Relaxed point defects in K6OH4 (R-3c)

Each is one defect in a periodic cell, named by the atoms that it adds and removes. Nearby atoms may have rearranged, and its site needn't be the most stable one. Unless it was free, the lattice is the bulk crystal's, which may come from another functional.

One K vacancy (H24K35O6, net moment 1 μB), relaxed in r2SCAN+rVV10:
65
Lattice="-5.6602 9.8038 0 11.3204 0 0 -16.9806 9.8038 -13.7727" pbc="T T T"
O -16.853 9.823 -13.75
K -18.035 14.797 -12.989
K -15.064 16.606 -13.002
H -15.405 13.39 -12.659
K -18.478 18.274 -12.726
H -9.169 9.604 -12.607
H -11.316 12.971 -12.633
H -9.292 16.399 -12.608
K -6.213 11.554 -12.112
K -11.812 17.924 -12.09
O -17.051 16.506 -11.469
K -9.741 11.672 -10.752
K -13.288 12.282 -10.781
K -10.848 14.928 -10.757
H -7.561 13.449 -10.258
H -13.396 16.2 -10.279
H -5.826 9.881 -10.128
K -15.878 14.712 -10.075
K -10.29 8.376 -9.987
H -12.799 9.631 -10.048
K -7.637 16.337 -9.866
O -11.333 12.997 -9.274
K -3.756 9.367 -8.448
K -7.105 8.372 -8.269
K -6.246 11.811 -8.244
H -4.188 6.438 -7.985
H 0.117 6.517 -8.007
H -3.506 12.743 -8.018
H -9.256 10.247 -7.889
K -12.53 14.639 -7.782
K -12.101 11.19 -7.717
K -9.377 13.273 -7.699
O -5.629 9.821 -6.816
K 1.388 4.997 -6.03
K -1.916 6.141 -6.034
K 0.714 8.43 -6.043
H -7.723 6.919 -5.71
H -2.063 9.391 -5.717
H -11.336 13.086 -5.742
H -7.115 13.085 -5.704
K -4.926 7.886 -5.396
K -4.251 11.305 -5.357
K -7.579 10.195 -5.297
O 0.067 6.517 -4.555
K -3.644 3.07 -3.751
K 4.887 5.103 -3.751
K -1.139 11.458 -3.745
H -3.59 6.115 -3.466
H 2.222 3.608 -3.447
H -5.547 9.818 -3.359
H 1.555 9.894 -3.445
K 2.009 7.072 -3.065
K -1.375 7.978 -3.102
K -0.466 4.569 -3.043
O 5.684 3.265 -2.231
K -4.519 8.061 -1.412
K 3.736 9.898 -1.36
H -2.014 10.019 -1.378
K 1.313 1.703 -1.342
H -1.923 2.982 -1.168
H 4.172 6.671 -1.169
H -0.043 6.64 -1.139
K 6.183 1.239 -0.784
K 3.778 3.919 -0.706
K 7.146 4.626 -0.746
